Relaxed surfaces of Cu4O3 (I41/amd)

Miller indices refer to the conventional cell with roughly a = 5.8 Å, c = 9.9 Å. A slab's termination, or an adsorbate's site, needn't be the most stable one. Unless it was free, the lattice is the bulk crystal's, which may come from another functional.

A (112) slab with H2O added as an adsorbate (32 Cu, 2 H and 25 O atoms), relaxed in r2SCAN with the first 32 atoms held:
59
Lattice="6.417 0 0 0 8.1705 0 0 0 26.9386" pbc="T T F"
O 3.956 7.192 5.95
O 0.714 5.48 6.034
Cu 5.55 6.327 6.025
Cu 2.367 6.307 6.157
Cu 4.32 0.014 7.42
O 5.909 3.125 7.423
Cu 1.054 4.191 7.461
O 2.791 5.014 7.549
Cu 4.424 4.12 7.631
Cu 0.329 7.604 7.593
O 4.523 1.036 8.923
Cu 6.209 2.047 8.95
Cu 3.034 2.089 9.028
O 1.483 3.047 9.043
Cu 3.049 6.113 9.114
O 1.376 7.13 9.076
O 4.731 5.131 9.313
Cu 6.348 6.003 9.41
Cu 4.933 0.02 10.582
O 0.106 1.065 10.583
Cu 1.69 4.062 10.566
Cu 1.707 0.024 10.671
Cu 4.854 4.029 10.745
O 3.323 7.188 10.667
O 1.941 5.069 12.093
Cu 0.411 6.071 12.133
Cu 0.378 2.045 12.204
O 5.074 3.011 12.23
Cu 3.598 6.13 12.235
O 5.319 7.096 12.208
O 2.035 0.983 12.346
Cu 3.566 1.986 12.306
Cu 5.475 8.148 13.687
O 0.669 3.089 13.777
Cu 2.271 4.103 13.79
Cu 5.471 4.099 13.839
O 3.871 5.135 13.837
Cu 2.277 8.142 13.857
O 5.6 1.052 15.141
Cu 0.89 2.017 15.335
Cu 4.085 2.058 15.276
Cu 4.196 6.142 15.436
Cu 0.96 6.166 15.375
O 2.505 7.135 15.374
O 2.578 3.081 15.472
O 5.879 5.135 15.462
Cu 5.908 0.009 16.873
O 1.126 0.865 16.855
Cu 6.103 4.021 16.893
Cu 2.849 0.061 16.973
Cu 3.079 4.001 16.987
O 4.42 7.13 17.08
H 3.988 6.042 17.967
Cu 4.719 2.112 18.221
Cu 1.51 2.151 18.272
O 3.138 1.281 18.414
O 6.304 3.002 18.372
O 3.545 5.193 18.391
H 4.189 4.809 18.999

A (112) slab with H2O added as an adsorbate (32 Cu, 2 H and 25 O atoms), relaxed in r2SCAN with the first 32 atoms held:
59
Lattice="6.417 0 0 0 8.1705 0 0 0 26.9386" pbc="T T F"
O 3.956 7.192 5.95
O 0.714 5.48 6.034
Cu 5.55 6.327 6.025
Cu 2.367 6.307 6.157
Cu 4.32 0.014 7.42
O 5.909 3.125 7.423
Cu 1.054 4.191 7.461
O 2.791 5.014 7.549
Cu 4.424 4.12 7.631
Cu 0.329 7.604 7.593
O 4.523 1.036 8.923
Cu 6.209 2.047 8.95
Cu 3.034 2.089 9.028
O 1.483 3.047 9.043
Cu 3.049 6.113 9.114
O 1.376 7.13 9.076
O 4.731 5.131 9.313
Cu 6.348 6.003 9.41
Cu 4.933 0.02 10.582
O 0.106 1.065 10.583
Cu 1.69 4.062 10.566
Cu 1.707 0.024 10.671
Cu 4.854 4.029 10.745
O 3.323 7.188 10.667
O 1.941 5.069 12.093
Cu 0.411 6.071 12.133
Cu 0.378 2.045 12.204
O 5.074 3.011 12.23
Cu 3.598 6.13 12.235
O 5.319 7.096 12.208
O 2.035 0.983 12.346
Cu 3.566 1.986 12.306
Cu 5.48 8.145 13.689
O 0.669 3.088 13.777
Cu 2.274 4.1 13.785
Cu 5.472 4.097 13.843
O 3.874 5.134 13.836
Cu 2.277 8.138 13.854
O 5.609 1.044 15.145
Cu 0.895 2.01 15.331
Cu 4.099 2.056 15.279
Cu 4.201 6.141 15.437
Cu 0.966 6.16 15.388
O 2.51 7.133 15.372
O 2.585 3.069 15.456
O 5.881 5.132 15.472
Cu 5.923 0.005 16.885
O 1.139 0.865 16.856
Cu 6.128 4.042 16.918
Cu 2.87 0.075 16.956
Cu 2.971 4.046 16.963
O 4.43 7.127 17.082
H 3.916 6.072 17.958
Cu 4.753 2.14 18.226
Cu 1.545 2.156 18.265
O 3.174 1.289 18.397
O 6.349 3.009 18.379
O 3.439 5.229 18.367
H 2.711 5.534 18.919

A (112) slab with NH3 added as an adsorbate (32 Cu, 3 H, 1 N and 24 O atoms), relaxed in r2SCAN with the first 32 atoms held:
60
Lattice="6.417 0 0 0 8.1705 0 0 0 26.9386" pbc="T T F"
O 3.956 7.192 5.95
O 0.714 5.48 6.034
Cu 5.55 6.327 6.025
Cu 2.367 6.307 6.157
Cu 4.32 0.014 7.42
O 5.909 3.125 7.423
Cu 1.054 4.191 7.461
O 2.791 5.014 7.549
Cu 4.424 4.12 7.631
Cu 0.329 7.604 7.593
O 4.523 1.036 8.923
Cu 6.209 2.047 8.95
Cu 3.034 2.089 9.028
O 1.483 3.047 9.043
Cu 3.049 6.113 9.114
O 1.376 7.13 9.076
O 4.731 5.131 9.313
Cu 6.348 6.003 9.41
Cu 4.933 0.02 10.582
O 0.106 1.065 10.583
Cu 1.69 4.062 10.566
Cu 1.707 0.024 10.671
Cu 4.854 4.029 10.745
O 3.323 7.188 10.667
O 1.941 5.069 12.093
Cu 0.411 6.071 12.133
Cu 0.378 2.045 12.204
O 5.074 3.011 12.23
Cu 3.598 6.13 12.235
O 5.319 7.096 12.208
O 2.035 0.983 12.346
Cu 3.566 1.986 12.306
Cu 5.476 8.152 13.682
O 0.669 3.096 13.771
Cu 2.274 4.106 13.785
Cu 5.468 4.097 13.845
O 3.874 5.137 13.841
Cu 2.269 8.129 13.851
O 5.606 1.069 15.127
Cu 0.898 2.016 15.321
Cu 4.092 2.069 15.283
Cu 0.953 6.145 15.396
O 2.496 7.12 15.368
O 2.577 3.078 15.457
O 5.87 5.113 15.489
Cu 4.193 6.131 15.454
Cu 5.902 0.017 16.833
O 1.13 0.861 16.841
Cu 6.096 4.017 16.932
Cu 2.862 0.064 16.953
Cu 2.894 4.005 17.012
O 4.43 7.148 17.058
Cu 4.716 2.097 18.241
H 3.762 5.943 18.184
Cu 1.5 2.123 18.28
O 3.133 1.258 18.427
O 6.3 2.99 18.407
N 3.232 5.115 18.527
H 2.386 5.44 18.984
H 3.8 4.644 19.225

A (112) slab with NH3 added as an adsorbate (32 Cu, 3 H, 1 N and 24 O atoms), relaxed in r2SCAN with the first 32 atoms held:
60
Lattice="6.417 0 0 0 8.1705 0 0 0 26.9386" pbc="T T F"
O 3.956 7.192 5.95
O 0.714 5.48 6.034
Cu 5.55 6.327 6.025
Cu 2.367 6.307 6.157
Cu 4.32 0.014 7.42
O 5.909 3.125 7.423
Cu 1.054 4.191 7.461
O 2.791 5.014 7.549
Cu 4.424 4.12 7.631
Cu 0.329 7.604 7.593
O 4.523 1.036 8.923
Cu 6.209 2.047 8.95
Cu 3.034 2.089 9.028
O 1.483 3.047 9.043
Cu 3.049 6.113 9.114
O 1.376 7.13 9.076
O 4.731 5.131 9.313
Cu 6.348 6.003 9.41
Cu 4.933 0.02 10.582
O 0.106 1.065 10.583
Cu 1.69 4.062 10.566
Cu 1.707 0.024 10.671
Cu 4.854 4.029 10.745
O 3.323 7.188 10.667
O 1.941 5.069 12.093
Cu 0.411 6.071 12.133
Cu 0.378 2.045 12.204
O 5.074 3.011 12.23
Cu 3.598 6.13 12.235
O 5.319 7.096 12.208
O 2.035 0.983 12.346
Cu 3.566 1.986 12.306
Cu 5.58 8.063 13.736
O 0.653 3.076 13.788
Cu 2.281 4.082 13.753
O 3.871 5.141 13.848
Cu 5.461 4.091 13.85
Cu 2.275 8.141 13.859
Cu 4.122 1.833 15.056
O 5.726 0.923 15.234
Cu 0.959 1.993 15.329
O 2.669 2.984 15.31
Cu 0.96 6.168 15.364
O 2.493 7.144 15.385
O 5.878 5.134 15.477
Cu 4.184 6.147 15.463
Cu 3.713 3.558 16.76
O 1.261 1.003 16.933
Cu 6.077 8.132 16.94
Cu 2.969 0.152 16.957
Cu 6.135 4.137 16.98
O 4.46 7.201 16.999
Cu 1.722 2.342 18.261
O 3.355 1.463 18.418
Cu 4.915 2.363 18.41
O 0.111 3.222 18.493
H 0.194 6.246 18.607
N 0.111 7.254 18.727
H 0.944 7.597 19.195
H 5.718 7.412 19.318

A (112) slab (32 Cu and 24 O atoms), relaxed in r2SCAN with the first 32 atoms held:
56
Lattice="6.417 0 0 0 8.1705 0 0 0 26.9386" pbc="T T F"
O 3.956 7.192 5.95
O 0.714 5.48 6.034
Cu 5.55 6.327 6.025
Cu 2.367 6.307 6.157
Cu 4.32 0.014 7.42
O 5.909 3.125 7.423
Cu 1.054 4.191 7.461
O 2.791 5.014 7.549
Cu 4.424 4.12 7.631
Cu 0.329 7.604 7.593
O 4.523 1.036 8.923
Cu 6.209 2.047 8.95
Cu 3.034 2.089 9.028
O 1.483 3.047 9.043
Cu 3.049 6.113 9.114
O 1.376 7.13 9.076
O 4.731 5.131 9.313
Cu 6.348 6.003 9.41
Cu 4.933 0.02 10.582
O 0.106 1.065 10.583
Cu 1.69 4.062 10.566
Cu 1.707 0.024 10.671
Cu 4.854 4.029 10.745
O 3.323 7.188 10.667
O 1.941 5.069 12.093
Cu 0.411 6.071 12.133
Cu 0.378 2.045 12.204
O 5.074 3.011 12.23
Cu 3.598 6.13 12.235
O 5.319 7.096 12.208
O 2.035 0.983 12.346
Cu 3.566 1.986 12.306
Cu 5.54 8.114 13.693
O 0.653 3.102 13.773
Cu 2.269 4.109 13.77
Cu 5.46 4.105 13.858
O 3.87 5.15 13.857
Cu 2.284 8.145 13.871
Cu 4.041 1.914 15.031
O 5.66 1.044 15.127
Cu 0.926 2.027 15.325
O 2.598 3.044 15.366
Cu 0.943 6.172 15.412
O 2.493 7.133 15.396
O 5.871 5.12 15.519
Cu 4.185 6.132 15.491
Cu 5.968 0.031 16.809
Cu 3.652 3.524 16.841
O 1.182 0.928 16.892
Cu 2.92 0.105 16.981
Cu 6.07 4.101 17.025
O 4.482 7.209 17.019
Cu 1.604 2.223 18.285
O 3.258 1.396 18.403
Cu 4.837 2.247 18.417
O 0.016 3.108 18.496
